Relaxed crystal structures

MoO(SO4) (P4/n), relaxed in r2SCAN:
{"group": "P4/n", "origin": 2, "cell": {"a": 6.444, "c": 3.834}, "sites": [["Mo", "2c", 0.25, 0.25, 0.2978], ["S", "2b", 0.25, 0.75, 0.5], ["O", "2c", 0.25, 0.25, 0.7913], ["O", "8g", 0.3058, 0.5704, 0.2805]]}

CdGe(SO4)2 (C2/m), relaxed in r2SCAN:
{"group": "C2/m", "cell": {"a": 8.207, "b": 5.355, "c": 7.314, "beta": 90.11}, "sites": [["Cd", "2a", 0, 0, 0], ["Ge", "2c", 0, 0, 0.5], ["S", "4i", 0.3621, 0, 0.2451], ["O", "4i", 0.265, 0, 0.0774], ["O", "4i", 0.2667, 0, 0.4146], ["O", "8j", 0.4693, 0.2275, 0.2448]]}

Si3O6S (P21), relaxed in r2SCAN:
{"group": "P2_1", "cell": {"a": 12.397, "b": 5.104, "c": 12.281, "beta": 120.14}, "sites": [["Si", "2a", 0.4175, 0.7496, 0.0818], ["Si", "2a", 0.6653, 0.7457, 0.5832], ["Si", "2a", 0.9195, 0.7486, 0.3335], ["Si", "2a", 0.4149, 0.7457, 0.3342], ["Si", "2a", 0.9192, 0.7483, 0.5852], ["Si", "2a", 0.6639, 0.75, 0.0822], ["O", "2a", 0.3937, 0.6903, 0.1962], ["O", "2a", 0.8013, 0.6912, 0.6023], ["O", "2a", 0.8016, 0.6908, 0.1969], ["O", "2a", 0.5652, 0.7236, 0.1312], ["O", "2a", 0.5624, 0.7221, 0.4351], ["O", "2a", 0.8763, 0.7256, 0.4375], ["O", "2a", 0.3711, 0.0422, 0.0297], ["O", "2a", 0.6615, 0.0355, 0.6329], ["O", "2a", 0.9719, 0.0385, 0.3354], ["O", "2a", 0.3645, 0.0349, 0.3376], ["O", "2a", 0.9718, 0.0383, 0.6366], ["O", "2a", 0.6598, 0.042, 0.03], ["S", "2a", 0.0553, 0.7232, 0.1074], ["S", "2a", 0.0868, 0.9524, -0.0084]]}

Si3O6S (P21), relaxed in r2SCAN:
{"group": "P2_1", "cell": {"a": 11.231, "b": 5.049, "c": 11.069, "beta": 101.78}, "sites": [["Si", "2a", 0.2788, 0.2953, 0.7395], ["Si", "2a", 0.376, 0.79, 0.6321], ["Si", "2a", 0.3516, 0.216, 0.2621], ["Si", "2a", 0.7586, 0.2122, 0.6483], ["Si", "2a", 0.419, 0.1962, 1.0014], ["Si", "2a", 0.0097, 0.2445, 0.5858], ["O", "2a", 0.3078, 0.2133, 0.8832], ["O", "2a", 0.1348, 0.29, 0.684], ["O", "2a", 0.4796, 0.2583, 0.3576], ["O", "2a", 0.6922, 0.2169, 0.5052], ["O", "2a", 0.3672, 0.268, 0.1227], ["O", "2a", 0.9005, 0.281, 0.6593], ["O", "2a", 0.3041, 0.9188, 0.2736], ["O", "2a", 0.7462, 0.9196, 0.7023], ["O", "2a", 0.4742, 0.9002, 1.0137], ["O", "2a", 0.0052, 0.9504, 0.5279], ["O", "2a", 0.3304, 0.5915, 0.7281], ["O", "2a", 0.347, 0.0925, 0.6629], ["S", "2a", 0.104, 0.5882, 0.0136], ["S", "2a", 0.9824, 0.7976, 0.8947]]}

Si2O3S2 (C2/c), relaxed in r2SCAN:
{"group": "C2/c", "cell": {"a": 9.017, "b": 4.989, "c": 10.922, "beta": 96.19}, "sites": [["Si", "8f", 0.3398, 0.2836, 0.298], ["S", "8f", 0.3635, 0.2078, 0.4905], ["O", "4e", 0, 0.7316, 0.25], ["O", "8f", 0.2147, 0.0885, 0.2281]]}

Si4O7S2 (C2/c), relaxed in r2SCAN:
{"group": "C2/c", "cell": {"a": 8.944, "b": 5.005, "c": 19.091, "beta": 94.48}, "sites": [["Si", "8f", 0.349, 0.0372, 0.3877], ["Si", "8f", 0.0055, 0.0378, 0.3327], ["S", "8f", 0.3835, 0.9586, 0.4971], ["O", "4e", 0, 0.9747, 0.25], ["O", "8f", 0.6738, 0.4894, 0.3667], ["O", "8f", 0.4519, 0.8422, 0.3437], ["O", "8f", 0.8929, 0.8403, 0.3694]]}

Si3O6S (P1), relaxed in r2SCAN:
{"group": "P1", "cell": {"a": 11.971, "b": 12.124, "c": 4.982, "alpha": 82.76, "beta": 81.21, "gamma": 117.33}, "sites": [["Si", "1a", 0.4455, 0.2955, 0.0531], ["Si", "1a", 0.8494, 0.553, 0.4924], ["Si", "1a", 0.7032, 0.1477, 0.3137], ["Si", "1a", 0.553, 0.7053, 0.9206], ["Si", "1a", 0.1497, 0.4465, 0.4848], ["Si", "1a", 0.2961, 0.8519, 0.6736], ["Si", "1a", 0.2991, 0.4468, 0.9398], ["Si", "1a", 0.1451, 0.7026, 0.2936], ["Si", "1a", 0.5583, 0.8569, 0.3906], ["Si", "1a", 0.6995, 0.5544, 0.0349], ["Si", "1a", 0.8543, 0.2967, 0.6963], ["Si", "1a", 0.4403, 0.1433, 0.5832], ["O", "1a", 0.3457, 0.3421, 0.9791], ["O", "1a", 0.9936, 0.6557, 0.3129], ["O", "1a", 0.6649, 0.0055, 0.2764], ["O", "1a", 0.6512, 0.6583, 0.0042], ["O", "1a", 0.0062, 0.3415, 0.6629], ["O", "1a", 0.3351, 0.9949, 0.7072], ["O", "1a", 0.5841, 0.4164, 0.034], ["O", "1a", 0.8369, 0.4136, 0.5573], ["O", "1a", 0.5741, 0.1561, 0.4206], ["O", "1a", 0.4141, 0.5845, 0.9419], ["O", "1a", 0.1617, 0.5857, 0.4353], ["O", "1a", 0.4242, 0.8439, 0.553], ["O", "1a", 0.3883, 0.2077, 0.3656], ["O", "1a", 0.8215, 0.594, 0.7806], ["O", "1a", 0.7906, 0.1821, 0.5393], ["O", "1a", 0.6085, 0.7885, 0.604], ["O", "1a", 0.1764, 0.4114, 0.1884], ["O", "1a", 0.2026, 0.8139, 0.461], ["O", "1a", 0.4656, 0.2146, 0.8363], ["O", "1a", 0.7437, 0.549, 0.3233], ["O", "1a", 0.7833, 0.249, 0.0218], ["O", "1a", 0.5351, 0.7903, 0.1297], ["O", "1a", 0.2564, 0.4482, 0.6486], ["O", "1a", 0.2225, 0.754, 0.9718], ["S", "1a", 0.107, 0.0164, 0.1653], ["S", "1a", 0.0321, 0.1043, 0.3903], ["S", "1a", 0.8969, 0.9798, 0.7542], ["S", "1a", 0.9716, 0.8914, 0.9778]]}

Si4O7S2 (C2), relaxed in r2SCAN:
{"group": "C2", "cell": {"a": 9.007, "b": 5.001, "c": 9.551, "beta": 94.82}, "sites": [["Si", "4c", 0.3576, 0.0372, 0.2748], ["Si", "4c", 0.0135, 0.0378, 0.1651], ["S", "4c", 0.3827, 0.9403, 0.4919], ["O", "2a", 0, 0.9699, 0], ["O", "4c", 0.684, 0.4972, 0.2262], ["O", "4c", 0.4602, 0.8422, 0.1876], ["O", "4c", 0.9069, 0.8402, 0.2445]]}

Si4O7S2 (P1), relaxed in r2SCAN:
{"group": "P1", "cell": {"a": 5.114, "b": 5.175, "c": 9.585, "alpha": 93.06, "beta": 95.86, "gamma": 58.18}, "sites": [["Si", "1a", 0.3417, 0.3721, 0.275], ["Si", "1a", 0.5615, 0.6928, 0.7295], ["Si", "1a", 0.9887, 0.0358, 0.1662], ["Si", "1a", 0.9155, 0.0307, 0.8386], ["S", "1a", 0.4943, 0.2894, 0.4914], ["S", "1a", 0.6536, 0.5923, 0.5155], ["O", "1a", 0.0395, 0.9754, 0.002], ["O", "1a", 0.202, 0.1607, 0.2347], ["O", "1a", 0.7647, 0.8297, 0.7956], ["O", "1a", 0.6283, 0.282, 0.1838], ["O", "1a", 0.6592, 0.3862, 0.8124], ["O", "1a", 0.0833, 0.7238, 0.2422], ["O", "1a", 0.2007, 0.9329, 0.7468]]}

Si6O11S2 (C2), relaxed in HSEsol:
{"group": "C2", "cell": {"a": 8.965, "b": 5.018, "c": 13.878, "beta": 99.4}, "sites": [["Si", "4c", 0.3419, 0.0434, 0.0381], ["Si", "4c", 0.396, 0.0377, 0.2671], ["Si", "4c", 0.0808, 0.037, 0.3433], ["S", "4c", 0.1146, 0.9455, 0.494], ["O", "2a", 0, 0.511, 0], ["O", "4c", 0.2194, 0.8427, 0.9801], ["O", "4c", 0.3648, 0.9761, 0.1523], ["O", "4c", 0.7416, 0.4993, 0.3096], ["O", "4c", 0.957, 0.8381, 0.2844], ["O", "4c", 0.5214, 0.8359, 0.3209]]}

Si6O11S2 (C2), relaxed in r2SCAN:
{"group": "C2", "cell": {"a": 8.96, "b": 5.002, "c": 13.897, "beta": 99.79}, "sites": [["Si", "4c", 0.3419, 0.0465, 0.0381], ["Si", "4c", 0.3999, 0.0377, 0.2674], ["Si", "4c", 0.0856, 0.0372, 0.344], ["S", "4c", 0.1161, 0.9472, 0.4953], ["O", "2a", 0, 0.507, 0], ["O", "4c", 0.2151, 0.8514, 0.9787], ["O", "4c", 0.3644, 0.9742, 0.1524], ["O", "4c", 0.7477, 0.491, 0.3122], ["O", "4c", 0.9583, 0.8427, 0.2836], ["O", "4c", 0.5309, 0.8408, 0.3203]]}
